Relaxed structures from a DFT study of Co on Al's site at the antiphase boundary on (110) in RuAl (Pm-3m)

They can include metastable forms and reference structures, such as a clean host or a free molecule. Learned potentials proposed many of the starting structures, and made any amorphous part.

A guest at one site (Al65CoRu66, net moment 3.8 μB), relaxed in r2SCAN:
132
Lattice="0 8.4377 0 -8.9495 0 0 -1.4916 0.5593 23.3739" pbc="T T T"
Ru -8.927 1.786 0.945
Ru -5.972 1.785 0.946
Ru -2.973 1.82 0.946
Al -7.449 3.923 0.945
Al -4.461 3.923 0.943
Al -1.488 3.924 0.946
Ru -2.974 6.024 0.945
Ru -8.926 6.059 0.946
Ru -5.97 6.058 0.947
Co -7.448 8.142 0.948
Al -4.449 8.142 0.944
Al -1.501 8.142 0.944
Ru -8.945 3.923 3.038
Ru -5.949 3.923 3.037
Ru -8.927 8.141 3.025
Ru -5.969 8.141 3.027
Al -7.449 1.828 3.068
Al -4.465 1.813 3.055
Al -1.482 1.813 3.055
Ru -2.974 3.923 3.052
Al -7.448 6.018 3.068
Al -4.464 6.035 3.056
Al -1.483 6.033 3.055
Ru -2.973 8.142 3.061
Ru -8.944 1.811 5.156
Ru -5.952 1.81 5.157
Ru -2.973 1.819 5.16
Al -7.448 3.924 5.158
Al -4.472 3.924 5.161
Al -1.476 3.924 5.161
Ru -8.944 6.042 5.157
Ru -5.952 6.043 5.157
Ru -2.972 6.033 5.161
Al -7.449 8.143 5.162
Al -4.461 8.143 5.172
Al -1.486 8.143 5.172
Al -7.449 6.024 7.25
Al -7.449 1.808 7.25
Al -4.466 1.807 7.257
Al -1.483 1.807 7.257
Ru -8.941 3.918 7.276
Ru -5.957 3.917 7.278
Ru -2.975 3.918 7.28
Al -4.466 6.026 7.257
Al -1.483 6.026 7.257
Ru -8.939 8.137 7.283
Ru -5.959 8.137 7.283
Ru -2.975 8.137 7.287
Al -7.448 3.951 9.315
Al -4.466 3.951 9.316
Al -1.48 3.951 9.315
Al -7.448 8.17 9.318
Al -4.466 8.17 9.32
Al -1.48 8.17 9.32
Ru -8.94 1.829 9.476
Ru -5.957 1.828 9.475
Ru -2.973 1.829 9.476
Ru -8.938 6.047 9.475
Ru -5.957 6.047 9.475
Ru -2.972 6.046 9.476
Ru -7.453 2.363 11.573
Ru -4.471 2.363 11.573
Ru -1.487 2.361 11.573
Ru -7.454 6.582 11.573
Ru -4.472 6.581 11.573
Ru -1.487 6.581 11.573
Al -8.945 4.458 11.731
Al -5.962 4.459 11.731
Al -2.979 4.458 11.731
Al -8.946 8.678 11.732
Al -5.962 8.678 11.732
Al -2.98 8.677 11.732
Al -8.944 2.384 13.792
Al -5.961 2.383 13.792
Al -2.978 2.383 13.792
Ru -7.453 4.492 13.769
Ru -4.469 4.492 13.769
Ru -1.486 4.491 13.769
Al -8.944 6.602 13.792
Al -5.961 6.603 13.792
Al -2.978 6.602 13.792
Ru -7.453 8.711 13.768
Ru -4.47 8.71 13.768
Ru -1.486 8.711 13.768
Ru -7.454 2.374 15.889
Ru -4.471 2.374 15.889
Ru -1.487 2.374 15.888
Al -8.945 4.486 15.887
Al -5.962 4.486 15.888
Al -2.977 4.486 15.888
Ru -7.454 6.593 15.889
Ru -4.471 6.593 15.889
Ru -1.487 6.593 15.888
Al -8.945 8.705 15.885
Al -5.963 8.705 15.884
Al -2.977 8.705 15.884
Al -8.945 2.377 17.998
Al -5.963 2.375 17.993
Al -2.978 2.376 17.993
Ru -7.454 4.486 18.004
Ru -4.47 4.486 18.002
Ru -1.487 4.486 18.003
Al -8.945 6.593 17.998
Al -5.963 6.595 17.993
Al -2.978 6.594 17.993
Ru -7.456 8.705 17.998
Ru -4.471 8.704 17.996
Ru -1.487 8.705 17.998
Ru -7.45 2.373 20.108
Ru -4.471 2.38 20.104
Ru -1.49 2.373 20.108
Al -8.944 4.487 20.113
Al -5.966 4.487 20.11
Al -2.971 4.487 20.109
Ru -7.45 6.603 20.109
Ru -4.471 6.596 20.104
Ru -1.49 6.603 20.109
Al -8.944 8.706 20.109
Al -5.96 8.706 20.1
Al -2.98 8.706 20.099
Al -8.942 2.388 22.201
Al -5.959 2.373 22.214
Al -2.977 2.373 22.213
Ru -7.444 4.484 22.226
Ru -4.466 4.484 22.21
Ru -1.491 4.484 22.227
Al -8.942 6.58 22.203
Al -5.959 6.595 22.214
Al -2.977 6.595 22.213
Ru -7.464 8.702 22.238
Ru -4.467 8.703 22.201
Ru -1.472 8.703 22.237

A guest at one site (Al65CoRu66, net moment 3.3 μB), relaxed in r2SCAN:
132
Lattice="0 8.4377 0 -8.9495 0 0 -1.4916 0.5593 23.3739" pbc="T T T"
Ru -8.938 1.816 0.946
Ru -5.959 1.816 0.946
Ru -2.974 1.816 0.947
Al -7.449 3.927 0.948
Al -4.468 3.926 0.947
Al -1.481 3.927 0.947
Ru -8.939 6.036 0.947
Ru -5.958 6.036 0.947
Ru -2.974 6.034 0.947
Al -7.449 8.145 0.948
Al -4.467 8.145 0.948
Al -1.483 8.145 0.948
Al -7.447 1.827 3.063
Al -4.467 1.823 3.057
Al -1.478 1.823 3.057
Ru -8.94 3.933 3.057
Ru -5.953 3.933 3.058
Ru -2.972 3.933 3.055
Al -7.447 6.039 3.066
Al -4.467 6.044 3.059
Al -1.479 6.043 3.058
Ru -8.937 8.152 3.059
Ru -5.958 8.152 3.058
Ru -2.972 8.151 3.057
Ru -8.941 1.824 5.17
Ru -5.953 1.824 5.17
Ru -2.972 1.829 5.157
Al -7.447 3.938 5.17
Al -4.468 3.938 5.17
Al -1.478 3.938 5.169
Ru -8.942 6.053 5.173
Ru -5.952 6.054 5.173
Ru -2.972 6.05 5.161
Al -7.448 8.156 5.176
Al -4.468 8.156 5.177
Al -1.478 8.156 5.177
Al -7.449 1.836 7.246
Al -4.457 1.821 7.247
Al -1.49 1.82 7.246
Ru -8.945 3.935 7.299
Ru -5.952 3.935 7.3
Ru -2.973 3.937 7.286
Al -7.449 6.027 7.252
Al -4.464 6.048 7.255
Al -1.484 6.049 7.255
Ru -2.974 8.15 7.286
Ru -8.907 8.155 7.339
Ru -5.991 8.155 7.34
Al -7.447 3.977 9.329
Al -4.462 3.981 9.328
Al -1.484 3.98 9.329
Al -4.454 8.187 9.334
Al -1.49 8.189 9.334
Ru -8.939 1.84 9.445
Ru -5.955 1.838 9.445
Co -7.448 8.215 9.437
Ru -2.973 1.846 9.466
Ru -8.917 6.099 9.47
Ru -5.982 6.101 9.472
Ru -2.973 6.064 9.473
Ru -7.452 2.34 11.549
Ru -4.483 2.346 11.554
Ru -1.476 2.347 11.556
Ru -7.453 6.556 11.59
Ru -4.472 6.566 11.57
Ru -1.486 6.565 11.57
Al -8.936 4.448 11.727
Al -5.972 4.449 11.728
Al -2.979 4.44 11.727
Al -5.978 8.649 11.703
Al -8.931 8.651 11.704
Al -2.979 8.668 11.729
Al -8.943 2.363 13.782
Al -5.963 2.363 13.782
Al -2.978 2.362 13.78
Ru -7.453 4.463 13.767
Ru -4.47 4.472 13.758
Ru -1.487 4.472 13.759
Al -8.945 6.579 13.794
Al -5.962 6.579 13.794
Al -2.978 6.587 13.788
Ru -7.453 8.691 13.757
Ru -4.476 8.694 13.753
Ru -1.481 8.694 13.753
Ru -7.455 2.358 15.883
Ru -4.471 2.359 15.88
Ru -1.488 2.359 15.88
Al -8.947 4.471 15.881
Al -5.961 4.471 15.881
Al -2.979 4.47 15.878
Ru -7.454 6.578 15.885
Ru -4.47 6.579 15.884
Ru -1.49 6.579 15.884
Al -8.946 8.689 15.877
Al -5.962 8.689 15.877
Al -2.98 8.691 15.872
Al -8.947 2.365 17.988
Al -5.961 2.365 17.988
Al -2.98 2.365 17.987
Ru -7.454 4.475 17.996
Ru -4.47 4.475 17.994
Ru -1.489 4.475 17.995
Al -8.946 6.584 17.989
Al -5.962 6.584 17.989
Al -2.98 6.584 17.99
Ru -7.455 8.694 17.994
Ru -4.471 8.694 17.994
Ru -1.489 8.694 17.993
Ru -7.453 2.372 20.101
Ru -4.47 2.372 20.102
Ru -1.487 2.372 20.101
Al -8.945 4.481 20.104
Al -5.96 4.481 20.104
Al -2.978 4.481 20.105
Ru -7.453 6.591 20.101
Ru -4.471 6.591 20.103
Ru -1.487 6.591 20.101
Al -8.945 8.7 20.103
Al -5.961 8.7 20.104
Al -2.978 8.699 20.104
Al -8.943 2.374 22.21
Al -5.96 2.374 22.211
Al -2.976 2.374 22.212
Ru -7.451 4.483 22.211
Ru -4.468 4.483 22.213
Ru -1.484 4.483 22.212
Al -8.943 6.592 22.211
Al -5.96 6.593 22.211
Al -2.976 6.593 22.212
Ru -7.452 8.702 22.212
Ru -4.468 8.702 22.214
Ru -1.485 8.702 22.212

A guest at one site (Al65CoRu66, net moment 3.6 μB), relaxed in r2SCAN:
132
Lattice="0 8.4377 0 -8.9495 0 0 -1.4916 0.5593 23.3739" pbc="T T T"
Ru -8.938 1.814 0.946
Ru -5.959 1.814 0.946
Ru -2.973 1.813 0.943
Al -4.466 3.923 0.946
Al -1.482 3.923 0.946
Ru -2.974 6.032 0.947
Al -7.449 8.141 0.95
Al -4.466 8.144 0.945
Al -1.482 8.143 0.945
Al -7.449 3.926 0.95
Ru -8.941 6.032 0.951
Ru -5.955 6.032 0.951
Al -7.448 1.816 3.061
Al -4.464 1.817 3.052
Al -1.483 1.816 3.053
Ru -8.942 3.92 3.058
Ru -5.953 3.92 3.058
Ru -2.973 3.926 3.053
Al -7.448 6.035 3.062
Al -4.469 6.036 3.061
Al -1.477 6.035 3.06
Ru -8.942 8.149 3.057
Ru -5.952 8.15 3.056
Ru -2.973 8.143 3.052
Ru -8.924 1.816 5.194
Ru -5.972 1.816 5.194
Ru -2.974 1.816 5.154
Al -7.448 3.937 5.156
Al -4.464 3.922 5.166
Al -1.483 3.921 5.166
Ru -8.946 6.036 5.176
Ru -5.951 6.036 5.175
Ru -2.972 6.035 5.162
Al -7.447 8.128 5.153
Al -4.464 8.143 5.165
Al -1.484 8.144 5.165
Co -7.449 1.808 7.264
Al -4.449 1.807 7.259
Al -1.5 1.807 7.259
Ru -8.93 3.898 7.282
Ru -5.969 3.899 7.283
Ru -2.975 3.925 7.284
Al -7.449 6.024 7.257
Al -4.461 6.026 7.258
Al -1.49 6.025 7.26
Ru -2.975 8.129 7.283
Ru -8.928 8.155 7.281
Ru -5.972 8.157 7.283
Al -7.448 3.95 9.331
Al -4.464 3.948 9.318
Al -1.482 3.949 9.32
Al -7.448 8.169 9.331
Al -4.464 8.167 9.319
Al -1.482 8.167 9.318
Ru -8.936 1.821 9.457
Ru -5.957 1.821 9.46
Ru -2.971 1.826 9.479
Ru -8.943 6.046 9.464
Ru -5.953 6.045 9.463
Ru -2.973 6.046 9.477
Ru -7.455 2.367 11.563
Ru -4.473 2.36 11.57
Ru -1.488 2.361 11.571
Ru -7.455 6.582 11.563
Ru -4.473 6.579 11.569
Ru -1.487 6.578 11.571
Al -8.946 4.457 11.732
Al -5.963 4.458 11.731
Al -2.979 4.456 11.731
Al -8.947 8.683 11.727
Al -5.962 8.681 11.726
Al -2.978 8.674 11.731
Al -8.943 2.383 13.788
Al -5.962 2.383 13.788
Al -2.978 2.383 13.791
Ru -7.452 4.492 13.766
Ru -4.47 4.492 13.765
Ru -1.486 4.491 13.766
Al -8.943 6.602 13.79
Al -5.962 6.603 13.789
Al -2.978 6.602 13.791
Ru -7.453 8.711 13.764
Ru -4.47 8.71 13.764
Ru -1.486 8.71 13.765
Ru -7.454 2.374 15.886
Ru -4.47 2.373 15.886
Ru -1.487 2.374 15.886
Al -8.945 4.486 15.883
Al -5.961 4.485 15.884
Al -2.979 4.486 15.884
Ru -7.454 6.593 15.887
Ru -4.471 6.593 15.885
Ru -1.486 6.593 15.887
Al -8.944 8.705 15.883
Al -5.962 8.705 15.883
Al -2.979 8.704 15.884
Al -8.945 2.376 17.991
Al -5.962 2.376 17.991
Al -2.979 2.376 17.991
Ru -7.454 4.486 17.998
Ru -4.471 4.486 17.998
Ru -1.488 4.486 17.997
Al -8.945 6.595 17.992
Al -5.961 6.595 17.992
Al -2.98 6.595 17.991
Ru -7.454 8.705 17.998
Ru -4.471 8.705 17.998
Ru -1.487 8.705 17.997
Ru -7.454 2.379 20.102
Ru -4.47 2.379 20.104
Ru -1.487 2.379 20.103
Al -8.944 4.487 20.105
Al -5.961 4.487 20.105
Al -2.978 4.487 20.105
Ru -7.453 6.598 20.104
Ru -4.47 6.598 20.105
Ru -1.487 6.597 20.104
Al -8.944 8.706 20.106
Al -5.961 8.706 20.106
Al -2.977 8.706 20.105
Al -8.942 2.375 22.212
Al -5.961 2.375 22.211
Al -2.975 2.375 22.211
Ru -7.451 4.485 22.212
Ru -4.468 4.485 22.213
Ru -1.484 4.485 22.212
Al -8.943 6.594 22.214
Al -5.96 6.594 22.214
Al -2.975 6.594 22.214
Ru -7.452 8.703 22.212
Ru -4.468 8.703 22.212
Ru -1.484 8.703 22.212

A guest at one site (Al65CoRu66, net moment 3.8 μB), relaxed in r2SCAN:
132
Lattice="0 8.4377 0 -8.9495 0 0 -1.4916 0.5593 23.3739" pbc="T T T"
Ru -2.974 1.815 0.946
Al -4.471 3.924 0.948
Al -1.476 3.924 0.946
Ru -2.974 6.03 0.946
Al -7.449 8.143 0.946
Al -4.463 8.143 0.938
Al -1.487 8.143 0.936
Ru -8.944 1.807 0.952
Ru -5.952 1.808 0.951
Al -7.45 3.924 0.951
Ru -8.944 6.039 0.951
Ru -5.952 6.038 0.951
Al -7.448 1.833 3.046
Ru -2.972 3.927 3.049
Al -7.448 6.021 3.045
Ru -2.972 8.146 3.041
Al -4.463 1.816 3.06
Al -1.483 1.816 3.06
Ru -8.947 3.926 3.066
Ru -5.948 3.927 3.064
Al -4.464 6.038 3.059
Al -1.483 6.037 3.059
Ru -8.927 8.145 3.076
Ru -5.97 8.145 3.077
Co -7.449 8.147 5.149
Ru -8.924 1.791 5.163
Ru -5.971 1.791 5.164
Ru -2.973 1.825 5.164
Al -7.448 3.926 5.16
Al -4.459 3.926 5.163
Al -1.488 3.927 5.164
Ru -2.974 6.033 5.164
Ru -8.924 6.065 5.161
Ru -5.971 6.066 5.163
Al -4.447 8.146 5.163
Al -1.499 8.145 5.164
Al -7.449 1.821 7.269
Al -4.463 1.812 7.257
Al -1.485 1.813 7.257
Ru -8.944 3.922 7.266
Ru -5.952 3.922 7.266
Ru -2.975 3.923 7.283
Al -7.449 6.024 7.267
Al -4.466 6.031 7.257
Al -1.483 6.031 7.256
Ru -8.932 8.144 7.258
Ru -5.965 8.145 7.258
Ru -2.975 8.14 7.293
Al -7.447 3.954 9.31
Al -4.469 3.954 9.316
Al -1.476 3.953 9.315
Al -7.447 8.17 9.313
Al -4.465 8.173 9.324
Al -1.481 8.173 9.325
Ru -8.939 1.828 9.472
Ru -5.955 1.827 9.472
Ru -2.972 1.833 9.477
Ru -2.972 6.049 9.476
Ru -8.942 6.053 9.472
Ru -5.954 6.053 9.472
Ru -7.454 2.358 11.569
Ru -4.471 2.358 11.573
Ru -1.488 2.357 11.574
Ru -7.454 6.575 11.572
Ru -4.471 6.577 11.573
Ru -1.489 6.578 11.574
Al -8.946 4.454 11.728
Al -5.963 4.454 11.728
Al -2.978 4.454 11.731
Al -8.945 8.673 11.732
Al -5.963 8.673 11.733
Al -2.979 8.674 11.734
Al -8.944 2.38 13.791
Al -5.962 2.38 13.791
Al -2.978 2.38 13.793
Ru -7.453 4.488 13.767
Ru -4.47 4.487 13.766
Ru -1.486 4.488 13.767
Al -8.944 6.598 13.792
Al -5.961 6.598 13.793
Al -2.978 6.598 13.793
Ru -7.453 8.707 13.768
Ru -4.47 8.706 13.77
Ru -1.486 8.706 13.769
Ru -7.454 2.371 15.888
Ru -4.471 2.371 15.888
Ru -1.487 2.372 15.888
Al -8.945 4.483 15.884
Al -5.961 4.483 15.885
Al -2.98 4.483 15.885
Ru -7.454 6.589 15.889
Ru -4.471 6.59 15.888
Ru -1.488 6.589 15.888
Al -8.946 8.701 15.886
Al -5.962 8.702 15.886
Al -2.978 8.702 15.886
Al -8.945 2.374 17.993
Al -5.963 2.373 17.993
Al -2.979 2.374 17.993
Ru -7.454 4.484 17.999
Ru -4.472 4.484 18.001
Ru -1.488 4.484 17.999
Al -8.946 6.593 17.993
Al -5.962 6.593 17.993
Al -2.979 6.593 17.993
Ru -7.455 8.703 17.998
Ru -4.471 8.703 17.999
Ru -1.488 8.703 17.999
Ru -7.454 2.378 20.105
Ru -4.47 2.378 20.104
Ru -1.486 2.377 20.104
Al -8.945 4.486 20.107
Al -5.962 4.486 20.108
Al -2.977 4.486 20.108
Ru -7.454 6.596 20.104
Ru -4.471 6.596 20.104
Ru -1.486 6.596 20.104
Al -8.944 8.704 20.105
Al -5.963 8.705 20.104
Al -2.977 8.705 20.104
Al -8.943 2.376 22.219
Al -5.96 2.375 22.213
Al -2.975 2.375 22.213
Ru -7.451 4.484 22.216
Ru -4.468 4.484 22.214
Ru -1.484 4.484 22.215
Al -8.942 6.592 22.219
Al -5.96 6.594 22.212
Al -2.976 6.593 22.213
Ru -7.452 8.703 22.211
Ru -4.468 8.703 22.207
Ru -1.483 8.703 22.21

A guest at one site (Al65CoRu66, net moment 3.7 μB), relaxed in r2SCAN:
132
Lattice="0 8.4377 0 -8.9495 0 0 -1.4916 0.5593 23.3739" pbc="T T T"
Ru -8.927 1.814 0.921
Ru -5.97 1.813 0.921
Al -4.466 3.922 0.943
Al -1.484 3.922 0.942
Ru -8.947 6.031 0.933
Ru -5.951 6.031 0.932
Ru -2.975 6.032 0.947
Al -4.466 8.144 0.942
Al -1.483 8.143 0.941
Ru -2.975 1.812 0.956
Al -7.45 3.937 0.955
Al -7.45 8.129 0.954
Ru -8.944 3.919 3.047
Ru -5.953 3.918 3.047
Ru -8.944 8.148 3.046
Ru -5.953 8.149 3.046
Ru -2.972 8.142 3.049
Al -7.449 1.815 3.055
Al -4.463 1.815 3.065
Al -1.484 1.815 3.064
Ru -2.973 3.925 3.05
Al -7.448 6.034 3.052
Al -4.471 6.034 3.054
Al -1.477 6.034 3.054
Ru -8.938 1.817 5.164
Ru -5.958 1.817 5.164
Ru -2.974 1.817 5.165
Al -7.449 3.926 5.159
Al -4.466 3.924 5.164
Al -1.482 3.924 5.164
Ru -8.941 6.036 5.157
Ru -5.956 6.036 5.158
Ru -2.974 6.036 5.159
Al -7.449 8.141 5.158
Al -4.466 8.143 5.163
Al -1.482 8.144 5.164
Al -7.45 1.808 7.258
Al -4.467 1.808 7.259
Al -1.482 1.808 7.259
Ru -8.941 3.92 7.282
Ru -5.959 3.919 7.282
Ru -2.975 3.919 7.282
Al -7.449 6.027 7.255
Al -4.467 6.027 7.255
Al -1.483 6.027 7.255
Ru -8.94 8.137 7.281
Ru -5.959 8.138 7.281
Ru -2.975 8.138 7.281
Al -7.448 3.952 9.319
Al -4.465 3.952 9.318
Al -1.481 3.952 9.319
Al -7.448 8.171 9.318
Al -4.465 8.171 9.318
Al -1.482 8.171 9.318
Ru -8.938 1.828 9.476
Ru -5.955 1.828 9.476
Ru -2.971 1.829 9.476
Ru -8.94 6.049 9.476
Ru -5.956 6.049 9.475
Ru -2.972 6.048 9.476
Ru -7.455 2.362 11.573
Ru -4.472 2.362 11.574
Ru -1.489 2.362 11.574
Ru -7.454 6.579 11.574
Ru -4.471 6.58 11.574
Ru -1.488 6.579 11.574
Al -8.946 4.457 11.732
Al -5.962 4.457 11.732
Al -2.979 4.458 11.732
Al -8.946 8.676 11.731
Al -5.963 8.676 11.731
Al -2.979 8.676 11.732
Al -8.943 2.382 13.792
Al -5.962 2.382 13.791
Al -2.977 2.383 13.791
Ru -7.453 4.491 13.769
Ru -4.469 4.491 13.769
Ru -1.485 4.491 13.769
Al -8.944 6.602 13.795
Al -5.961 6.601 13.795
Al -2.977 6.602 13.795
Ru -7.452 8.708 13.768
Ru -4.469 8.709 13.768
Ru -1.485 8.709 13.768
Ru -7.455 2.373 15.886
Ru -4.47 2.373 15.885
Ru -1.485 2.373 15.886
Al -8.945 4.487 15.892
Al -5.962 4.485 15.886
Al -2.978 4.485 15.887
Ru -7.452 6.592 15.893
Ru -4.47 6.592 15.891
Ru -1.488 6.592 15.892
Al -8.945 8.702 15.891
Al -5.962 8.704 15.886
Al -2.978 8.704 15.886
Al -8.944 2.375 17.995
Al -5.96 2.375 17.986
Al -2.981 2.375 17.985
Ru -7.45 4.48 18.004
Ru -4.471 4.487 18
Ru -1.491 4.479 18.004
Al -8.946 6.594 17.998
Al -5.967 6.594 17.996
Al -2.973 6.594 17.996
Ru -7.45 8.709 18.003
Ru -4.471 8.703 18
Ru -1.491 8.71 18.003
Ru -7.466 2.377 20.129
Ru -4.469 2.378 20.093
Ru -1.474 2.377 20.129
Al -8.943 4.5 20.096
Al -5.961 4.485 20.108
Al -2.977 4.485 20.108
Ru -7.446 6.597 20.116
Ru -4.469 6.597 20.102
Ru -1.493 6.597 20.118
Al -8.944 8.691 20.095
Al -5.96 8.706 20.108
Al -2.978 8.706 20.107
Co -8.942 2.375 22.212
Al -5.942 2.375 22.212
Al -2.994 2.375 22.212
Ru -7.465 4.458 22.214
Ru -4.468 4.491 22.212
Ru -1.47 4.458 22.212
Al -8.942 6.594 22.212
Al -5.954 6.594 22.211
Al -2.981 6.594 22.213
Ru -7.465 8.73 22.212
Ru -4.467 8.696 22.212
Ru -1.47 8.73 22.21
